Crystal record: FrCsPb2F6 (Fm-3m)

FrCsPb2F6 was modelled from FrPbF3 (Pm-3m; itself a constructed crystal) by replacing 50% of the Fr by Cs in an ordered pattern.

Method
Our DFT code relaxed the cell in r2SCAN, with our DFT code's soft PAW datasets, plane waves to 500 eV, Gaussian smearing of 0.02 eV. That geometry also served for the hybrid HSE06 (our DFT code) and PBEsol+SOC (VASP). A copy was also relaxed with PBEsol (our DFT code).

Computing times, on virtual CPUs of a shared AMD EPYC server
Method | k-points | One run
r2SCAN (our DFT code) | 5×5×5 | 25 s on 1 CPU
PBEsol (our DFT code) | 5×5×5 | 20 s on 1 CPU
PBEsol+SOC (VASP) | 5×5×5 | not given
MS-PBEl (VASP) | 5×5×5 | not given
r2SCAN+rVV10 (our DFT code) | 5×5×5 | 19 s on 1 CPU
HSE06 (our DFT code) | 3×3×3 | 61 s on 1 CPU
DSH (our DFT code) | 3×3×3 | 2 min on 1 CPU
One run is the wall time to compute the 10-atom cell from scratch, at fixed geometry with those k-points, plus any analysis of its bands, orbitals and charges, which differs between methods. One run of DSH (our DFT code) leaves out the run for its permittivity.

Structure
{"space_group": "Fm-3m (No. 225)", "abc_angstrom": [9.688, 9.688, 9.688], "angles": [90, 90, 90], "sites": [["F", "24d", 0, 0.25, 0.25], ["Pb", "8c", 0.25, 0.25, 0.25], ["Cs", "4a", 0, 0, 0], ["Fr", "4b", 0, 0, 0.5]]}

Pb has 6 F at 2.42 Å.

Properties
Band gap (eV): r2SCAN gives 3.22, HSE06 gives 3.85, PBEsol gives 2.64, PBEsol+SOC gives 1.75
Formation energy (eV/atom): r2SCAN gives −2.691, PBEsol gives −2.472
Volume per atom (Å³): r2SCAN gives 22.73, PBEsol gives 22.45
Bulk modulus (GPa): PBEsol gives 45
Harmonic-mean electron mass (m_e): r2SCAN gives 0.428, PBEsol gives 0.406, PBEsol+SOC gives 0.346
Harmonic-mean hole mass (m_e): r2SCAN gives 0.36, PBEsol gives 0.33, PBEsol+SOC gives 0.31
Mean electronic permittivity: r2SCAN gives 2.89, PBEsol gives 3.14
Shear modulus (GPa): PBEsol gives 18

In r2SCAN the gap is direct in this ordered cell; the valence edge is mainly F p and Pb s; the conduction edge is mainly Pb p. The hybrid DSH in our DFT code disagrees on the band gap, giving 5.51 eV.

Stability
At 0 K, r2SCAN finds it unstable, with imaginary vibration at the zone centre (down to 64i cm⁻¹).